Relaxed surfaces of OsSSe (P213)

Miller indices refer to the conventional cell with roughly a = 5.8 Å. A slab's termination, or an adsorbate's site, needn't be the most stable one. Unless it was free, the lattice is the bulk crystal's, which may come from another functional.

A (100) slab (8 Os, 8 S and 8 Se atoms), relaxed in r2SCAN:
24
Lattice="5.8091 0 0 0 5.8091 0 0 0 24.4903" pbc="T T F"
Se 2.158 0.716 7.161
S 0.688 3.619 7.283
Os 2.775 2.893 8.049
Os 5.793 5.683 7.962
Se 5.083 2.174 8.536
S 3.581 5.095 8.541
S 2.209 2.232 10.094
Se 0.703 5.133 10.109
Os 2.952 0.083 10.734
Os 0.046 2.878 10.833
S 5.119 0.714 11.492
Se 3.603 3.633 11.502
Se 2.206 0.729 12.988
S 0.691 3.618 12.998
Os 5.763 5.783 13.657
Os 2.857 2.988 13.756
Se 5.106 2.228 14.381
S 3.6 5.137 14.396
S 2.228 2.191 15.95
Se 0.726 5.078 15.954
Os 3.034 5.797 16.441
Os 0.016 2.779 16.529
S 5.121 0.715 17.207
Se 3.651 3.621 17.33

A (110) slab (12 Os, 12 S and 12 Se atoms), relaxed in r2SCAN:
36
Lattice="5.8091 0 0 0 8.2153 0 0 0 26.8262" pbc="T T F"
S 5.481 6.202 7.356
Se 2.316 5.074 8.203
S 3.648 3.183 8.311
Os 5.733 4.23 8.327
Os 5.783 8.058 8.468
Se 3.43 0.002 9.056
Se 0.743 2.068 9.26
Os 2.969 2.143 10.319
Se 5.074 5.165 10.376
Os 2.804 6.151 10.386
S 0.638 7.15 10.381
S 5.097 2.046 11.318
S 2.205 4.109 11.401
Os 5.733 0.006 12.318
Se 2.188 0.995 12.363
Os 0.027 4.018 12.387
S 3.553 7.257 12.357
Se 3.576 4.111 13.371
Se 0.672 6.158 13.455
Os 2.931 6.251 14.439
Se 5.093 1.059 14.464
Os 2.828 2.047 14.508
S 0.648 3.012 14.469
S 5.109 6.16 15.425
S 2.192 0.008 15.508
S 3.542 3.119 16.445
Os 5.709 4.118 16.441
Se 2.17 5.104 16.45
Os 0.065 8.126 16.507
Se 3.647 8.201 17.566
Se 0.526 2.052 17.77
Os 2.878 2.211 18.358
Os 2.829 6.039 18.499
S 0.743 7.086 18.515
Se 5.221 5.195 18.623
S 2.577 4.067 19.471

A (111) slab (16 Os, 16 S and 16 Se atoms), relaxed in r2SCAN with the first 18 atoms held:
48
Lattice="8.2153 0 0 4.1076 7.1146 0 0 0 26.9982" pbc="T T F"
Se 8.215 4.743 11.359
Os 0 0 11.741
Os 4.178 0.04 11.855
Os 2.054 3.476 11.855
Os 6.091 3.598 11.855
S 4.108 2.372 12.322
Se 7.228 1.801 13.1
Se 11.257 5.359 13.1
Se 6.161 7.069 13.1
S 9.18 2.929 13.898
S 6.161 4.814 13.898
S 9.304 6.486 13.898
Se 4.108 2.372 14.713
Os 8.215 4.743 15.095
Os 6.161 1.105 15.209
Os 1.984 1.226 15.209
Os 4.178 4.783 15.209
S 0 0 15.675
S 5.039 0.526 7.314
S 2.043 2.488 7.314
S 5.241 4.101 7.314
Se 0 0 7.885
Os 4.108 2.372 8.307
Os 8.407 2.393 8.608
Os 6.084 5.752 8.608
Os 10.155 6.084 8.608
S 8.215 4.743 8.97
Se 3.036 0.579 9.752
Se 6.195 2.34 9.752
Se 3.091 4.195 9.752
S 6.159 0.062 10.55
S 1.082 1.749 10.55
S 5.082 5.303 10.55
Se 7.193 2.958 16.48
Se 10.272 4.75 16.48
Se 7.181 6.521 16.48
S 4.999 0.565 17.239
S 2.098 2.502 17.239
S 5.226 4.047 17.239
Se 0 0 18.001
Os 4.108 2.372 18.469
Os 8.417 2.356 18.526
Os 6.047 5.761 18.526
Os 10.181 6.112 18.526
S 8.215 4.743 19.038
Se 2.339 0.978 19.71
Se 6.199 1.537 19.71
Se 3.785 4.6 19.71

A (221) slab (24 Os, 24 S and 24 Se atoms), relaxed in r2SCAN with the first 28 atoms held:
72
Lattice="8.2153 0 0 4.1076 12.3229 0 0 0 27.0826" pbc="T T F"
Os 2.054 6.091 11.398
Os 6.091 6.208 11.365
S 0.965 0.643 11.576
Se 6.161 9.888 11.618
S 4.108 5.155 12.147
Se 3.041 8.241 12.084
Os 8.215 2.715 12.234
Os 4.178 2.785 12.333
Se 4.108 0.329 12.512
S 9.304 9.543 12.544
S 6.161 7.935 12.999
Se 7.228 4.818 13.052
Os 10.269 11.568 13.334
Os 6.091 11.685 13.301
S 9.18 6.12 13.512
Se 2.054 3.041 13.555
Se 7.149 1.395 14.02
S 4.108 10.632 14.084
Os 8.215 8.192 14.17
Os 4.178 8.262 14.269
Se 4.108 5.806 14.449
S 5.196 2.697 14.48
S 2.054 1.089 14.935
Se 7.228 10.295 14.988
Os 1.984 4.839 15.238
Os 6.161 4.722 15.271
S 9.18 11.597 15.449
Se 10.269 8.518 15.491
S 2.008 4.13 7.478
S 5.1 2.078 7.81
Os 4.004 3.921 8.428
Se 8.213 1.683 8.512
Os 8.353 4.085 8.661
S 5.269 10.911 8.792
Se 3.151 6.306 9.154
S 10.267 9.432 9.221
Os 6.062 0.859 9.504
Os 1.965 0.527 9.568
Se 6.148 4.496 9.636
S 5.042 7.508 9.624
Se 3.031 2.725 10.189
S 8.22 12.006 10.196
Os 4.077 9.63 10.252
Se 8.191 7.135 10.365
Os 8.434 9.633 10.456
S 9.278 4.076 10.66
S 6.155 2.455 11.08
Se 11.315 11.71 11.136
S 8.21 3.766 15.986
Se 7.182 6.842 15.967
Os 4.12 1.315 16.143
Os 8.299 1.428 16.228
S 5.213 8.128 16.411
Se 4.114 11.304 16.406
S 10.307 6.591 16.809
Se 3.108 3.426 16.885
Os 10.186 10.253 17.094
Os 6.133 10.109 17.181
S 4.994 4.822 17.274
Se 6.157 1.677 17.625
S 8.251 9.157 17.889
Os 4.08 6.854 17.994
Se 7.128 12.302 17.986
Os 8.407 6.822 18.094
Se 8.227 4.388 18.273
S 1.187 1.397 18.368
Se 3.773 9.3 18.706
Os 2.135 3.443 19.013
Os 5.962 3.865 18.995
Se 6.204 6.415 19.404
Se 2.256 5.988 19.62
S 4.101 3.225 19.981

A (201) slab (16 Os, 16 S and 16 Se atoms), relaxed in r2SCAN:
48
Lattice="5.8091 0 0 0 12.9895 0 0 0 24.2391" pbc="T T F"
S 0.732 8.606 7.334
S 5.617 12.073 7.28
Os 0 1.203 7.784
Se 0.837 3.468 7.762
Se 5.075 6.804 7.859
Os 2.836 7.769 7.879
Se 3.48 1.612 8.283
Se 2.261 11.317 8.475
Os 5.747 10.355 8.772
Os 2.924 4.016 8.941
S 3.566 9.421 9.197
S 2.181 6.173 9.319
S 5.082 4.231 9.789
S 0.634 0.932 9.876
Os 2.793 -0.001 10.19
Os 0.03 6.429 10.225
Se 5.053 12.01 10.467
Se 0.669 8.781 10.56
Se 2.183 3.549 11.146
Se 3.593 6.812 11.171
Os 5.738 2.574 11.369
Os 2.922 9.162 11.472
S 3.569 1.664 11.731
S 2.189 11.397 11.817
S 5.093 9.386 12.422
S 0.664 6.129 12.508
Os 0.018 11.621 12.767
Os 2.834 5.219 12.871
Se 0.689 0.981 13.068
Se 5.087 4.245 13.094
Se 3.574 12.002 13.679
Se 2.148 8.774 13.772
Os 2.935 1.365 14.014
Os 5.697 7.794 14.049
S 3.538 6.861 14.363
S 2.178 3.563 14.45
S 5.085 1.621 14.92
S 0.661 11.362 15.042
Os 0.02 3.778 15.299
Os 2.843 10.428 15.467
Se 5.166 9.466 15.764
Se 0.576 6.182 15.957
Os 5.74 0.024 16.36
Se 2.171 0.989 16.38
Se 3.742 4.325 16.477
Os 2.905 6.59 16.455
S 3.637 12.178 16.905
S 2.712 8.71 16.959

A (211) slab (20 Os, 20 S and 20 Se atoms), relaxed in r2SCAN with the first 24 atoms held:
60
Lattice="8.2153 0 0 0 10.0616 0 0 0 26.8532" pbc="T T F"
S 5.073 2.071 11.305
Se 7.149 4.628 11.363
Se 0 1.274 11.888
S 2.054 3.849 11.933
Se 2.054 6.24 11.933
Os 2.054 9.976 11.933
Os 6.091 0.029 11.973
S 4.108 8.779 12.004
S 5.196 5.425 12.49
Se 7.228 7.981 12.549
Os 4.108 3.382 13.038
Os 0.07 3.382 13.159
Se 3.041 1.274 13.734
S 0.965 8.779 13.676
S 6.161 0.495 14.305
Se 6.161 2.887 14.305
Os 6.161 6.622 14.305
Os 1.984 6.736 14.345
Se 4.108 7.981 14.259
S 0 5.425 14.376
S 1.089 2.071 14.862
Se 3.12 4.628 14.92
Os 0 0.029 15.41
Os 4.178 0.029 15.531
S 1.968 0.241 7.306
S 5.341 1.867 7.903
Os 3.974 0.155 8.338
Os 0.124 0.1 8.568
Se 3.119 7.907 8.929
S 0.919 5.376 9.006
Se 4.144 4.64 9.37
S 0.011 2.064 9.648
Os 6.123 3.155 9.646
S 6.169 7.195 9.558
Se 6.152 9.516 9.559
Os 1.912 3.495 9.699
S 1.089 8.788 10.081
Se 3.071 1.297 10.179
Os 0.003 6.724 10.617
Os 4.191 6.754 10.796
S 5.021 5.439 16.011
Se 7.203 7.938 16.088
Se 8.193 4.582 16.577
S 2.09 7.247 16.64
Se 2.064 9.612 16.649
Os 1.99 3.264 16.709
Os 6.048 3.49 16.676
S 4.094 2.159 16.836
S 5.191 8.712 17.143
Se 7.175 1.293 17.384
Os 0.19 6.655 17.821
Os 4.131 6.763 17.78
S 1.03 1.946 18.439
Se 2.362 5.076 18.512
Se 6.203 5.581 18.672
Os 6.012 9.71 18.899
Os 1.993 10.024 18.949
Se 4.143 1.206 19.05
S 0.028 8.698 19.043
Se 3.853 8.337 19.759
